Relaxed structures: R-3m Ti8C5(0001) on Pmc21 AlGaN2(010) [wurtzite (10-10)]

1 cell of Ti8C5(0001) on 2 of AlGaN2(010), with [2-1-10] along [10-1]; the film is strained by +2.7% and −4.0% in the plane and +0.3% along its normal. The learned potential PET-MAD placed the film on the substrate, for up to three pairs of terminations. DFT then relaxed up to 6 Å on each side of the interface, with the rest of the substrate held and the rest of the film rigid, and the same atoms of each slab alone.

The interface (16 Al, 15 C, 16 Ga, 32 N and 24 Ti atoms), relaxed in r2SCAN+rVV10:
103
Lattice="3.1415 5.0877 0 -3.1415 5.0877 0 0 0 50.4" pbc="T T F"
N 0 1.965 7.581
N 0 7.053 7.581
Ga 0 0.17 7.795
Ga 0 5.258 7.795
Al -1.57 7.619 8.344
Al 1.572 7.619 8.344
N -1.57 4.422 8.45
N 1.571 4.422 8.45
N -1.571 6.983 10.185
N 1.57 6.983 10.185
Al -1.571 5.1 10.269
Al 1.571 5.1 10.269
Ga -0.001 2.53 11.113
N 0 4.499 11.095
Ga -0.001 7.618 11.113
N 0 9.587 11.095
Ga 0 0.002 12.953
N 0 1.963 12.982
Ga 0 5.09 12.953
N 0 7.051 12.982
Al -1.571 2.544 13.854
Al 1.571 2.544 13.854
N -1.571 4.433 13.891
N 1.571 4.433 13.891
N -1.571 6.976 15.619
N 1.571 6.976 15.619
Al -1.571 5.088 15.656
Al 1.571 5.088 15.656
N 0 4.507 16.528
N 0 9.595 16.528
Ga 0 2.546 16.557
Ga 0 7.634 16.557
Ga 0 0.002 18.388
N 0 1.963 18.417
Ga 0 5.09 18.388
N 0 7.051 18.417
Al -1.571 2.544 19.289
Al 1.571 2.544 19.289
N -1.571 4.433 19.326
N 1.571 4.433 19.326
Al -1.571 5.088 21.091
Al 1.571 5.088 21.091
N -1.571 6.976 21.054
N 1.571 6.976 21.054
Ga 0 2.546 21.992
N 0 4.507 21.963
Ga 0 7.634 21.992
N 0 9.595 21.963
Ga -0.001 0.004 23.825
N 0.001 1.962 23.84
Ga 0 5.092 23.825
N -0.001 7.05 23.84
Al 1.57 2.549 24.71
Al -1.571 2.552 24.702
N -1.571 4.438 24.761
N 1.571 4.434 24.761
N 1.57 6.963 26.446
Al -1.571 5.083 26.542
Al 1.57 5.082 26.54
N -1.571 6.966 26.465
Ga -0.011 2.515 27.425
N 0.001 4.541 27.432
Ga 0.009 7.602 27.425
N -0.002 9.629 27.432
Ti -0.024 4.231 29.441
Ti 0.022 9.319 29.441
Ti -1.572 6.781 29.534
Ti 1.57 6.809 29.572
C -0.006 0.845 30.645
C 1.569 3.403 30.587
C 0.004 5.933 30.645
C -1.572 3.372 30.653
Ti 0.068 2.547 31.849
Ti -1.571 5.126 31.818
Ti 1.569 5.099 31.769
Ti -0.071 7.637 31.849
C -1.572 6.77 33.13
Ti 0.055 0.826 34.41
Ti -1.57 3.349 34.444
Ti 1.566 3.336 34.436
Ti -0.052 5.925 34.409
C 0.001 2.525 35.604
C -1.572 5.069 35.601
C 1.57 5.067 35.602
C 0 7.612 35.604
Ti -0.059 4.227 36.794
Ti -1.572 6.788 36.761
Ti 1.579 6.802 36.771
Ti 0.049 9.302 36.794
C -1.571 3.349 38.076
Ti 1.57 4.971 39.346
Ti -0.056 2.472 39.35
Ti -1.571 4.983 39.393
Ti 0.053 7.558 39.351
C 1.57 6.699 40.516
C -0.008 4.147 40.556
C -1.57 6.705 40.602
C 0.006 9.235 40.555
Ti -0.095 0.744 41.725
Ti -1.574 3.307 41.672
Ti 1.569 3.394 41.73
Ti 0.091 5.831 41.726
C 1.574 5.07 42.868

The strained slab of R-3m Ti8C5(0001) alone (15 C and 24 Ti atoms), relaxed in r2SCAN+rVV10:
39
Lattice="3.1415 5.0877 0 -3.1415 5.0877 0 0 0 26.88" pbc="T T F"
Ti -1.576 6.77 6.749
Ti -0.04 4.215 6.787
Ti 1.565 6.8 6.796
Ti 0.03 9.303 6.787
C -0.008 0.852 7.872
C -1.576 3.38 7.938
C 1.565 3.41 7.854
C -0.003 5.94 7.872
Ti 1.565 5.106 9.049
Ti 0.059 2.542 9.113
Ti -1.575 5.133 9.094
Ti -0.07 7.631 9.113
C -1.576 6.774 10.396
Ti 0.05 0.826 11.674
Ti -1.574 3.349 11.708
Ti 1.561 3.336 11.7
Ti -0.057 5.926 11.673
C -0.004 2.525 12.868
C -1.576 5.069 12.865
C 1.566 5.068 12.867
C -0.004 7.612 12.868
Ti -1.576 6.788 14.026
Ti 1.575 6.802 14.035
Ti -0.063 4.227 14.058
Ti 0.045 9.303 14.058
C -1.575 3.349 15.34
Ti -0.061 2.472 16.614
Ti 1.565 4.971 16.61
Ti 0.048 7.558 16.615
Ti -1.576 4.984 16.657
C -0.012 4.147 17.821
C 1.565 6.699 17.78
C 0.002 9.235 17.819
C -1.574 6.705 17.867
Ti -1.579 3.307 18.936
Ti -0.1 0.744 18.989
Ti 1.565 3.394 18.995
Ti 0.087 5.831 18.99
C 1.57 5.07 20.132

The interface (16 Al, 15 C, 16 Ga, 32 N and 24 Ti atoms), relaxed in r2SCAN+rVV10:
103
Lattice="3.1415 5.0877 0 -3.1415 5.0877 0 0 0 48" pbc="T T F"
N 0 1.965 6.825
N 0 7.053 6.825
Ga 0 0.17 7.038
Ga 0 5.258 7.038
Al -1.57 7.619 7.587
Al 1.572 7.619 7.587
N -1.57 4.422 7.694
N 1.571 4.422 7.694
N -1.571 6.983 9.429
N 1.57 6.983 9.429
Al -1.571 5.1 9.513
Al 1.571 5.1 9.513
N 0 4.499 10.338
N 0 9.587 10.338
Ga -0.001 2.53 10.357
Ga -0.001 7.618 10.357
Ga 0 0.002 12.196
N 0 1.963 12.225
Ga 0 5.09 12.196
N 0 7.051 12.225
Al -1.571 2.544 13.097
Al 1.571 2.544 13.097
N -1.571 4.433 13.135
N 1.571 4.433 13.135
Al -1.571 5.088 14.9
Al 1.571 5.088 14.9
N -1.571 6.976 14.862
N 1.571 6.976 14.862
Ga 0 2.546 15.801
N 0 4.507 15.772
Ga 0 7.634 15.801
N 0 9.595 15.772
Ga 0 0.002 17.631
Ga 0 5.09 17.631
N 0 1.963 17.66
N 0 7.051 17.66
Al -1.571 2.544 18.532
Al 1.571 2.544 18.532
N -1.571 4.433 18.57
N 1.571 4.433 18.57
Al -1.571 5.088 20.335
Al 1.571 5.088 20.335
N -1.571 6.976 20.297
N 1.571 6.976 20.297
Ga 0 2.546 21.236
N 0 4.507 21.207
Ga 0 7.634 21.236
N 0 9.595 21.207
Ga 0 0.004 23.081
N 0 1.961 23.092
Ga 0 5.086 23.064
N 0 7.043 23.063
Al -1.554 7.627 23.947
Al 1.554 7.627 23.947
N -1.564 4.427 24.018
N 1.564 4.427 24.018
N -1.505 6.954 25.68
N 1.505 6.954 25.68
Al -1.505 5.058 25.803
Al 1.505 5.058 25.803
Ga 0 2.395 26.616
N 0 9.753 26.675
N 0 4.388 26.777
Ga 0 7.514 26.819
C 0 0.618 27.743
Ti 0 4.149 28.837
Ti -1.616 6.617 29.02
Ti 1.616 6.617 29.02
Ti 0 9.165 28.969
C 0 2.37 30.127
C -1.57 4.924 30.131
C 1.57 4.923 30.131
C 0 7.49 30.276
Ti 0 0.655 31.328
Ti -1.497 3.239 31.331
Ti 1.497 3.238 31.331
Ti 0.001 5.725 31.312
C 0 4.088 32.62
Ti -0.004 2.437 33.938
Ti -1.515 4.947 33.912
Ti 1.52 4.934 33.911
Ti 0.002 7.511 33.946
C 0.001 0.705 35.105
C -1.569 3.248 35.106
C 1.572 3.248 35.106
C 0 5.792 35.103
Ti 0 4.072 36.263
Ti -1.52 6.645 36.296
Ti 1.514 6.633 36.296
Ti 0.01 9.146 36.273
C 0.001 7.514 37.574
Ti -1.645 3.287 38.845
Ti 1.645 3.288 38.846
Ti 0.001 0.785 38.91
Ti 0.001 5.888 38.877
C 0 4.13 40.027
C -1.57 6.697 40.073
C 1.571 6.696 40.075
C 0.001 9.251 40.081
Ti -0.001 2.466 41.179
Ti -1.545 4.972 41.175
Ti 1.543 4.971 41.174
Ti 0 7.529 41.223

The strained slab of R-3m Ti8C5(0001) alone (15 C and 24 Ti atoms), relaxed in r2SCAN+rVV10:
39
Lattice="3.1415 5.0877 0 -3.1415 5.0877 0 0 0 26.88" pbc="T T F"
C 0 0.727 6.783
Ti 0 4.046 7.907
Ti -1.652 6.591 7.893
Ti 1.652 6.591 7.893
Ti 0 9.215 7.883
C -1.565 4.901 9.049
C 1.565 4.901 9.049
C 0 7.45 9.02
C -0.001 2.364 9.079
Ti 0 5.734 10.225
Ti -0.001 0.639 10.253
Ti -1.521 3.213 10.257
Ti 1.52 3.212 10.257
C 0 4.081 11.534
Ti -0.004 2.435 12.847
Ti -1.515 4.945 12.821
Ti 1.519 4.933 12.82
Ti 0.002 7.51 12.855
C 0 0.704 14.014
C -1.569 3.246 14.015
C 1.572 3.247 14.015
C 0 5.79 14.012
Ti 0 4.071 15.173
Ti -1.521 6.644 15.205
Ti 1.513 6.632 15.205
Ti 0.009 9.145 15.182
C 0.001 7.513 16.483
Ti 0 0.784 17.82
Ti -1.646 3.285 17.754
Ti 1.644 3.287 17.755
Ti 0 5.887 17.787
C 0 4.128 18.936
C -1.57 6.695 18.982
C 1.57 6.695 18.984
C 0 9.25 18.99
Ti -0.002 2.464 20.088
Ti -1.546 4.971 20.084
Ti 1.543 4.969 20.083
Ti -0.001 7.528 20.132
